Relaxed structures from a DFT study of Re on Ta's site at the top of the slip by 1/2[1-11] on (110) in Ta (Im-3m)

They can include metastable forms and reference structures, such as a clean host or a free molecule. Learned potentials proposed many of the starting structures, and made any amorphous part.

A guest at one site (ReTa107), relaxed in r2SCAN with the slip held:
108
Lattice="7.6326 -5.3971 0 1.9081 10.7941 0 -1.4311 0 21.1746" pbc="T T T"
Ta 5.723 -4.049 1.096
Ta 1.909 -1.349 1.096
Ta 4.769 -1.347 1.091
Ta 7.633 -1.35 1.095
Ta 6.677 1.346 1.098
Ta 0.956 1.352 1.093
Ta 3.818 1.354 1.097
Ta 5.724 4.047 1.099
Ta 8.586 4.043 1.095
Ta 2.863 4.05 1.099
Ta 1.908 6.743 1.096
Ta 4.77 6.747 1.091
Ta 3.816 -2.699 3.426
Ta 6.687 -2.699 3.434
Ta 0.002 0 3.435
Ta 2.862 0.012 3.427
Ta 5.727 -0.003 3.443
Ta 1.906 2.702 3.45
Ta 4.77 2.698 3.444
Ta 0.952 5.398 3.443
Ta 3.813 5.4 3.444
Ta 6.68 5.386 3.429
Ta 2.854 8.095 3.435
Ta 7.636 2.696 3.451
Ta 5.711 -4.042 5.723
Ta 1.922 -1.355 5.723
Ta 4.771 -1.356 5.756
Ta 7.636 -1.361 5.765
Ta 0.944 1.331 5.784
Ta 6.679 1.334 5.773
Ta 3.816 1.352 5.763
Ta 5.724 4.044 5.763
Ta 2.861 4.063 5.773
Ta 8.596 4.065 5.785
Ta 1.905 6.76 5.767
Ta 4.769 6.753 5.755
Re 0.001 0.004 8.034
Ta 6.707 -2.853 8.103
Ta 3.816 -2.7 8.099
Ta 5.711 -0.086 8.115
Ta 2.828 0.026 8.07
Ta 1.928 2.733 8.115
Ta 4.771 2.697 8.11
Ta 7.614 2.665 8.117
Ta 0.954 5.397 8.12
Ta 6.713 5.371 8.068
Ta 3.828 5.481 8.114
Ta 2.832 8.25 8.103
Ta 1.393 0.003 10.525
Ta 8.152 5.39 10.52
Ta 5.252 -2.677 10.567
Ta 4.259 0.004 10.57
Ta 7.14 0.027 10.592
Ta 0.479 2.738 10.589
Ta 3.338 2.688 10.589
Ta 6.2 2.711 10.589
Ta 2.4 5.367 10.592
Ta 5.283 5.401 10.568
Ta 1.43 8.048 10.592
Ta 4.287 8.08 10.568
Ta 3.336 -1.359 12.924
Ta 6.197 -1.347 12.929
Ta -0.479 1.35 12.911
Ta 2.378 1.335 12.918
Ta 5.24 1.35 12.929
Ta 1.432 4.044 12.929
Ta 4.299 4.05 12.927
Ta 7.164 4.063 12.915
Ta 0.475 6.748 12.93
Ta 3.343 6.743 12.929
Ta 6.205 6.755 12.924
Ta 2.389 9.443 12.912
Ta 5.252 -2.698 15.242
Ta 1.431 -0.004 15.241
Ta 4.292 -0.003 15.244
Ta 7.153 0.001 15.249
Ta 0.483 2.693 15.243
Ta 3.343 2.694 15.246
Ta 6.197 2.704 15.246
Ta 2.386 5.397 15.249
Ta 5.248 5.401 15.243
Ta 8.11 5.4 15.241
Ta 1.426 8.1 15.241
Ta 4.291 8.095 15.242
Ta 3.339 -1.349 17.588
Ta 6.204 -1.348 17.59
Ta -0.475 1.348 17.587
Ta 2.385 1.348 17.589
Ta 5.249 1.351 17.592
Ta 1.432 4.046 17.59
Ta 4.291 4.048 17.59
Ta 7.154 4.05 17.588
Ta 0.477 6.746 17.588
Ta 3.338 6.746 17.589
Ta 6.202 6.749 17.587
Ta 2.384 9.443 17.586
Ta 5.248 -2.7 19.928
Ta 1.43 0 19.928
Ta 4.293 0.001 19.93
Ta 7.154 0.001 19.93
Ta 0.477 2.698 19.928
Ta 3.34 2.699 19.932
Ta 6.201 2.699 19.93
Ta 2.384 5.396 19.929
Ta 5.249 5.397 19.929
Ta 8.11 5.396 19.928
Ta 1.43 8.096 19.929
Ta 4.294 8.096 19.924

A guest at one site (ReTa107), relaxed in r2SCAN with the slip held:
108
Lattice="7.6326 -5.3971 0 1.9081 10.7941 0 -1.4311 0 21.1746" pbc="T T T"
Ta 5.729 -4.055 1.095
Ta 4.77 -1.35 1.086
Ta 7.639 -1.35 1.095
Ta 1.902 -1.347 1.095
Ta 0.954 1.35 1.104
Ta 6.676 1.345 1.099
Ta 3.812 1.356 1.095
Ta 2.858 4.045 1.108
Ta 5.724 4.047 1.1
Ta 8.59 4.051 1.108
Ta 1.909 6.746 1.099
Ta 4.773 6.751 1.1
Ta 3.821 -2.694 3.438
Ta 6.66 -2.69 3.41
Ta 2.88 -0.01 3.409
Ta 5.721 -0.006 3.438
Ta 4.766 2.696 3.442
Ta 7.631 2.694 3.439
Ta 0.952 5.391 3.444
Ta 3.817 5.402 3.439
Ta 6.683 5.399 3.443
Ta 2.864 8.103 3.443
Ta 0.023 0.033 3.488
Ta 1.885 2.666 3.488
Ta 5.78 -4.049 5.745
Ta 7.654 -1.414 5.75
Re 0.954 1.349 5.744
Ta 3.76 1.35 5.744
Ta 6.669 1.335 5.748
Ta 8.569 4.023 5.747
Ta 2.879 4.074 5.748
Ta 4.78 6.76 5.749
Ta 4.771 -1.35 5.755
Ta 1.887 -1.284 5.751
Ta 5.724 4.047 5.755
Ta 1.909 6.748 5.755
Ta 0.018 0.034 8.034
Ta 1.891 2.667 8.034
Ta 3.809 -2.699 8.095
Ta 6.659 -2.688 8.112
Ta 2.882 -0.01 8.111
Ta 5.731 -0.002 8.095
Ta 4.767 2.687 8.087
Ta 7.632 2.7 8.096
Ta 0.955 5.383 8.09
Ta 3.816 5.395 8.096
Ta 6.682 5.406 8.087
Ta 2.862 8.112 8.091
Ta 5.238 -2.701 10.593
Ta 1.433 0.003 10.562
Ta 4.304 0.004 10.592
Ta 7.158 0.002 10.579
Ta 0.475 2.694 10.563
Ta 3.332 2.697 10.554
Ta 6.202 2.7 10.577
Ta 2.383 5.396 10.578
Ta 5.246 5.398 10.578
Ta 8.119 5.398 10.554
Ta 1.432 8.094 10.58
Ta 4.289 8.093 10.579
Ta 6.203 -1.351 12.93
Ta 3.338 -1.347 12.931
Ta -0.476 1.347 12.922
Ta 2.384 1.351 12.92
Ta 5.247 1.352 12.929
Ta 1.43 4.045 12.924
Ta 4.292 4.047 12.922
Ta 7.157 4.049 12.923
Ta 0.478 6.746 12.93
Ta 3.338 6.746 12.929
Ta 6.202 6.745 12.929
Ta 2.386 9.447 12.923
Ta 5.247 -2.699 15.248
Ta 1.43 0.001 15.243
Ta 4.294 0 15.248
Ta 0.478 2.697 15.246
Ta 3.34 2.699 15.243
Ta 6.202 2.698 15.248
Ta 2.386 5.397 15.248
Ta 5.247 5.397 15.246
Ta 8.108 5.397 15.246
Ta 1.43 8.096 15.247
Ta 4.292 8.097 15.25
Ta 7.158 -0.002 15.25
Ta 6.203 -1.351 17.595
Ta 3.338 -1.348 17.589
Ta 2.384 1.35 17.592
Ta 5.25 1.349 17.591
Ta -0.477 1.35 17.592
Ta 1.434 4.048 17.592
Ta 4.294 4.048 17.59
Ta 7.153 4.046 17.592
Ta 0.478 6.746 17.591
Ta 3.338 6.745 17.591
Ta 6.202 6.747 17.594
Ta 2.383 9.447 17.593
Ta 5.247 -2.697 19.937
Ta 1.431 0 19.936
Ta 4.295 0.001 19.922
Ta 7.157 0.001 19.933
Ta 0.479 2.701 19.935
Ta 3.341 2.699 19.932
Ta 6.202 2.698 19.935
Ta 2.386 5.397 19.936
Ta 5.247 5.396 19.933
Ta 8.107 5.395 19.935
Ta 1.43 8.096 19.933
Ta 4.292 8.094 19.922

A guest at one site (ReTa107), relaxed in r2SCAN with the slip held:
108
Lattice="7.6326 -5.3971 0 1.9081 10.7941 0 -1.4311 0 21.1746" pbc="T T T"
Ta 5.708 -4.037 1.071
Ta 1.925 -1.361 1.072
Ta 4.768 -1.353 1.097
Ta 7.632 -1.356 1.101
Ta 3.809 1.347 1.101
Ta 6.677 1.346 1.098
Ta 2.863 4.051 1.099
Ta 5.731 4.051 1.102
Ta 4.773 6.75 1.097
Ta 1.909 6.754 1.101
Ta 0.932 1.319 1.15
Ta 8.608 4.077 1.151
Ta 6.696 -2.762 3.429
Ta 3.816 -2.698 3.429
Re 0 0.001 3.429
Ta 2.798 -0.005 3.43
Ta 5.712 -0.017 3.432
Ta 1.925 2.725 3.433
Ta 4.771 2.699 3.432
Ta 7.616 2.672 3.432
Ta 0.954 5.397 3.432
Ta 3.829 5.414 3.433
Ta 6.743 5.402 3.43
Ta 2.845 8.159 3.43
Ta 4.767 -1.353 5.744
Ta 7.632 -1.355 5.738
Ta 0.933 1.318 5.691
Ta 3.811 1.347 5.739
Ta 6.678 1.348 5.743
Ta 2.862 4.05 5.743
Ta 5.729 4.05 5.739
Ta 8.609 4.078 5.691
Ta 4.773 6.75 5.745
Ta 1.909 6.752 5.737
Ta 5.707 -4.035 5.767
Ta 1.926 -1.362 5.767
Ta 3.816 -2.7 8.096
Ta 6.685 -2.699 8.093
Ta 0 0 8.082
Ta 2.859 0.002 8.091
Ta 5.724 -0.003 8.089
Ta 1.905 2.696 8.08
Ta 4.77 2.699 8.088
Ta 7.636 2.703 8.08
Ta 0.953 5.397 8.09
Ta 3.816 5.399 8.089
Ta 6.683 5.396 8.092
Ta 2.856 8.095 8.094
Ta 5.249 -2.697 10.58
Ta 1.43 0 10.575
Ta 4.294 0.001 10.579
Ta 7.155 0.001 10.578
Ta 0.481 2.699 10.574
Ta 3.339 2.698 10.575
Ta 6.201 2.698 10.575
Ta 2.386 5.397 10.579
Ta 5.247 5.396 10.579
Ta 8.111 5.397 10.576
Ta 1.426 8.094 10.574
Ta 4.293 8.095 10.581
Ta 3.34 -1.349 12.929
Ta 6.203 -1.349 12.93
Ta -0.476 1.349 12.929
Ta 2.386 1.349 12.927
Ta 5.248 1.349 12.93
Ta 1.432 4.048 12.929
Ta 4.293 4.048 12.928
Ta 7.153 4.048 12.93
Ta 0.477 6.746 12.928
Ta 3.339 6.747 12.93
Ta 6.201 6.747 12.929
Ta 2.384 9.445 12.927
Ta 7.155 0 15.249
Ta 3.34 2.698 15.25
Ta 2.384 5.396 15.249
Ta 4.293 8.096 15.246
Ta 5.249 -2.7 15.251
Ta 1.431 0 15.25
Ta 4.295 0 15.25
Ta 0.479 2.698 15.25
Ta 6.2 2.698 15.251
Ta 5.248 5.397 15.251
Ta 8.109 5.398 15.252
Ta 1.429 8.098 15.25
Ta 3.34 -1.349 17.587
Ta 6.203 -1.348 17.595
Ta 5.248 1.349 17.597
Ta -0.476 1.351 17.598
Ta 2.386 1.35 17.596
Ta 1.432 4.047 17.597
Ta 4.292 4.046 17.596
Ta 7.154 4.047 17.598
Ta 0.476 6.745 17.595
Ta 3.338 6.746 17.586
Ta 6.201 6.747 17.599
Ta 2.386 9.444 17.599
Ta 5.254 -2.7 19.933
Ta 1.427 0.006 19.933
Ta 4.291 -0.003 19.936
Ta 7.156 0 19.938
Ta 0.473 2.693 19.947
Ta 3.339 2.699 19.938
Ta 6.205 2.703 19.947
Ta 2.388 5.401 19.935
Ta 5.251 5.391 19.934
Ta 8.11 5.397 19.945
Ta 1.425 8.098 19.933
Ta 4.294 8.096 19.925

A guest at one site (ReTa107), relaxed in r2SCAN with the slip held:
108
Lattice="7.6326 -5.3971 0 1.9081 10.7941 0 -1.4311 0 21.1746" pbc="T T T"
Ta 5.795 -4.044 1.091
Ta 7.653 -1.415 1.09
Ta 1.888 -1.283 1.091
Ta 4.77 -1.35 1.09
Re 0.955 1.349 1.092
Ta 3.746 1.346 1.091
Ta 6.666 1.332 1.089
Ta 5.724 4.048 1.09
Ta 8.567 4.019 1.09
Ta 2.882 4.077 1.091
Ta 1.908 6.746 1.09
Ta 4.782 6.764 1.09
Ta 3.82 -2.696 3.425
Ta 0.022 0.03 3.371
Ta 5.721 -0.003 3.425
Ta 1.887 2.67 3.371
Ta 4.764 2.696 3.42
Ta 7.631 2.696 3.424
Ta 0.953 5.39 3.42
Ta 3.818 5.4 3.424
Ta 6.685 5.399 3.42
Ta 2.863 8.103 3.42
Ta 6.663 -2.688 3.451
Ta 2.877 -0.011 3.451
Ta 5.73 -4.054 5.745
Ta 7.639 -1.351 5.746
Ta 1.903 -1.348 5.746
Ta 0.954 1.35 5.733
Ta 6.677 1.346 5.741
Ta 3.81 1.355 5.744
Ta 2.858 4.044 5.732
Ta 5.724 4.047 5.739
Ta 8.591 4.052 5.732
Ta 1.908 6.747 5.74
Ta 4.773 6.75 5.741
Ta 4.77 -1.349 5.752
Ta 3.816 -2.701 8.1
Ta 6.679 -2.699 8.091
Ta 0 -0.001 8.091
Ta 2.863 0 8.089
Ta 5.725 -0.001 8.1
Ta 1.908 2.701 8.091
Ta 4.771 2.699 8.091
Ta 7.632 2.701 8.091
Ta 0.955 5.401 8.093
Ta 3.816 5.396 8.091
Ta 6.678 5.395 8.092
Ta 2.861 8.094 8.093
Ta 5.247 -2.698 10.581
Ta 1.431 0 10.578
Ta 4.294 0.001 10.581
Ta 7.157 0 10.583
Ta 0.478 2.697 10.581
Ta 3.34 2.699 10.579
Ta 6.204 2.699 10.58
Ta 2.386 5.396 10.581
Ta 5.246 5.397 10.578
Ta 8.108 5.396 10.582
Ta 1.431 8.095 10.581
Ta 4.292 8.097 10.582
Ta 6.203 -1.351 12.934
Ta 3.339 -1.348 12.928
Ta -0.477 1.35 12.934
Ta 2.385 1.35 12.933
Ta 5.25 1.35 12.931
Ta 1.433 4.047 12.933
Ta 4.294 4.048 12.93
Ta 7.154 4.047 12.932
Ta 0.478 6.745 12.931
Ta 3.337 6.746 12.931
Ta 6.201 6.747 12.933
Ta 2.383 9.447 12.933
Ta 4.294 0.001 15.244
Ta 4.292 8.095 15.244
Ta 5.246 -2.697 15.257
Ta 1.431 -0.001 15.257
Ta 7.157 0.001 15.253
Ta 0.478 2.699 15.257
Ta 3.341 2.7 15.254
Ta 6.201 2.698 15.255
Ta 2.386 5.397 15.255
Ta 5.247 5.397 15.253
Ta 8.108 5.395 15.257
Ta 1.43 8.094 15.253
Ta 6.208 -1.35 17.595
Ta 3.34 -1.348 17.588
Ta -0.477 1.349 17.608
Ta 5.244 1.347 17.598
Ta 2.381 1.356 17.596
Ta 1.427 4.043 17.61
Ta 4.293 4.048 17.599
Ta 7.159 4.052 17.609
Ta 0.478 6.746 17.6
Ta 3.342 6.75 17.598
Ta 6.206 6.739 17.596
Ta 2.379 9.445 17.595
Ta 5.229 -2.686 19.907
Ta 1.45 -0.013 19.908
Ta 4.291 -0.003 19.934
Ta 7.154 -0.007 19.939
Ta 3.332 2.696 19.94
Ta 6.2 2.697 19.934
Ta 2.387 5.4 19.935
Ta 5.255 5.4 19.939
Ta 1.433 8.103 19.939
Ta 4.297 8.099 19.934
Ta 0.454 2.667 19.991
Ta 8.132 5.428 19.99

A guest at one site (ReTa107), relaxed in r2SCAN with the slip held:
108
Lattice="7.6326 -5.3971 0 1.9081 10.7941 0 -1.4311 0 21.1746" pbc="T T T"
Ta 1.931 -1.319 1.03
Ta 3.794 1.318 1.029
Ta 5.728 -4.045 1.084
Ta 4.789 -1.362 1.11
Ta 7.63 -1.352 1.083
Ta 6.671 1.346 1.078
Ta 0.937 1.362 1.111
Ta 2.861 4.04 1.079
Ta 5.726 4.051 1.082
Ta 8.593 4.051 1.079
Ta 1.905 6.743 1.082
Ta 4.772 6.754 1.079
Ta 3.81 -2.697 3.427
Ta 6.679 -2.698 3.435
Ta 0.005 -0.006 3.427
Ta 2.862 0 3.415
Ta 5.72 0.007 3.427
Ta 1.915 2.696 3.427
Ta 4.768 2.694 3.412
Ta 7.633 2.698 3.423
Ta 0.951 5.394 3.424
Ta 3.816 5.397 3.422
Ta 6.681 5.4 3.424
Ta 2.865 8.1 3.412
Ta 1.907 -1.351 5.742
Ta 4.771 -1.351 5.741
Ta 0.954 1.349 5.742
Ta 3.818 1.35 5.742
Ta 6.679 1.35 5.745
Ta 2.863 4.047 5.744
Ta 5.723 4.048 5.743
Ta 8.586 4.048 5.745
Ta 1.908 6.747 5.743
Ta 4.769 6.746 5.745
Ta 5.723 -4.049 5.753
Ta 7.635 -1.348 5.753
Ta 3.814 -2.699 8.095
Ta 6.68 -2.699 8.099
Ta 0 0.001 8.095
Ta 2.863 0 8.097
Ta 5.724 -0.001 8.095
Ta 1.91 2.698 8.096
Ta 4.773 2.698 8.096
Ta 7.632 2.699 8.097
Ta 0.955 5.397 8.097
Ta 3.815 5.397 8.097
Ta 6.677 5.397 8.096
Ta 2.86 8.096 8.097
Ta 5.246 -2.698 10.581
Ta 1.43 0 10.584
Ta 4.293 -0.001 10.585
Ta 7.157 0 10.584
Ta 0.479 2.699 10.585
Ta 3.342 2.698 10.583
Ta 6.202 2.698 10.584
Ta 2.386 5.397 10.583
Ta 5.247 5.397 10.583
Ta 8.11 5.399 10.585
Ta 1.429 8.096 10.584
Ta 4.291 8.096 10.584
Ta 3.339 -1.349 12.938
Ta 6.203 -1.348 12.927
Ta 5.248 1.349 12.935
Ta -0.478 1.351 12.939
Ta 2.386 1.351 12.938
Ta 1.433 4.048 12.936
Ta 4.293 4.047 12.938
Ta 7.155 4.047 12.935
Ta 0.478 6.746 12.937
Ta 3.338 6.747 12.936
Ta 6.199 6.745 12.927
Ta 2.383 9.444 12.939
Ta 5.247 -2.699 15.245
Ta 1.431 0 15.265
Ta 4.288 0.006 15.253
Ta 7.153 -0.003 15.257
Ta 0.484 2.697 15.254
Ta 3.337 2.694 15.268
Ta 6.201 2.699 15.257
Ta 2.386 5.397 15.258
Ta 5.25 5.401 15.256
Ta 8.114 5.39 15.253
Ta 1.434 8.1 15.268
Ta 4.287 8.098 15.253
Ta 3.357 -1.362 17.569
Ta 6.198 -1.352 17.597
Ta 5.241 1.346 17.601
Ta -0.495 1.362 17.57
Ta 1.43 4.04 17.601
Ta 4.296 4.051 17.598
Ta 7.163 4.051 17.602
Ta 0.475 6.743 17.599
Ta 6.204 6.749 17.597
Ta 3.341 6.754 17.601
Ta 2.362 1.319 17.651
Ta 2.407 9.476 17.651
Ta 5.247 -2.699 19.927
Re 1.431 0 19.927
Ta 4.221 -0.005 19.927
Ta 7.143 -0.016 19.927
Ta 0.497 2.632 19.928
Ta 3.36 2.727 19.927
Ta 6.201 2.699 19.927
Ta 2.385 5.397 19.927
Ta 5.26 5.414 19.928
Ta 8.182 5.402 19.928
Ta 1.41 8.067 19.928
Ta 4.273 8.162 19.927
